Relaxed structures: P-3m1 TiSe2(0001) on Fm-3m Cu(100)

3 cells of TiSe2(0001) on 5 of Cu(100), with [11-20] along [001]; the film is strained by +0.7% and −3.1% in the plane and +1.5% along its normal. The learned potential PET-MAD placed the film on the substrate, for up to three pairs of terminations. DFT then relaxed up to 6 Å on each side of the interface, with the rest of the substrate held and the rest of the film rigid, and the same atoms of each slab alone.

The interface (35 Cu, 12 Se and 6 Ti atoms), relaxed in r2SCAN+rVV10:
53
Lattice="2.5239 2.5239 0 -7.5718 5.0479 0 0 0 35.84" pbc="T T F"
Cu -2.524 2.523 7.023
Cu 0 2.523 7.023
Cu -5.048 5.047 7.023
Cu -2.524 5.047 7.023
Cu -5.048 7.571 7.023
Cu -1.263 1.261 8.741
Cu 1.261 1.261 8.741
Cu -3.787 3.784 8.741
Cu -1.263 3.784 8.741
Cu -3.787 6.308 8.741
Cu 0.001 0.001 10.518
Cu -2.523 2.525 10.518
Cu 0.001 2.525 10.518
Cu -5.047 5.049 10.518
Cu -2.523 5.049 10.518
Cu -1.262 1.262 12.272
Cu 1.262 1.262 12.272
Cu -3.786 3.786 12.272
Cu -1.262 3.786 12.272
Cu -3.786 6.31 12.272
Cu -2.529 2.521 14.039
Cu -0.008 2.514 14.034
Cu 2.52 2.52 14.041
Cu -5.044 5.054 14.035
Cu -2.517 5.054 14.035
Cu -1.287 1.24 15.822
Cu 1.248 1.251 15.817
Cu -3.773 3.808 15.815
Cu -1.265 3.775 15.812
Cu -3.771 6.321 15.815
Cu -0.036 2.488 17.545
Cu -2.492 5.066 17.547
Cu -2.542 2.526 17.593
Cu -5.033 5.07 17.57
Cu -5.063 7.551 17.587
Se -0.585 1.949 19.819
Se -3.99 2.734 19.787
Se -4.816 6.16 19.781
Ti 1.341 2.507 21.404
Ti -2.025 3.342 21.394
Ti -5.392 4.191 21.371
Se -0.086 3.924 22.901
Se -3.444 4.776 22.876
Se -6.795 5.607 22.895
Se -0.671 1.999 25.891
Se -4.037 2.84 25.891
Se -4.878 6.205 25.891
Ti 1.275 2.559 27.427
Ti -2.091 3.401 27.427
Ti -5.456 4.242 27.427
Se -0.135 3.984 28.964
Se -3.5 4.825 28.964
Se -6.866 5.667 28.964

The strained slab of P-3m1 TiSe2(0001) alone (12 Se and 6 Ti atoms), relaxed in r2SCAN+rVV10:
18
Lattice="2.5239 2.5239 0 -7.5718 5.0479 0 0 0 22.4" pbc="T T F"
Se -0.608 1.91 6.542
Se -3.974 2.751 6.542
Se -4.815 6.117 6.542
Ti 1.337 2.481 8.084
Ti -2.028 3.322 8.082
Ti -5.393 4.163 8.084
Se -0.07 3.893 9.618
Se -3.434 4.734 9.618
Se -6.8 5.576 9.618
Se -0.649 1.952 12.671
Se -4.014 2.793 12.671
Se -4.856 6.158 12.671
Ti 1.297 2.513 14.208
Ti -2.068 3.354 14.208
Ti -5.433 4.195 14.208
Se -0.113 3.937 15.744
Se -3.478 4.778 15.744
Se -6.843 5.62 15.744
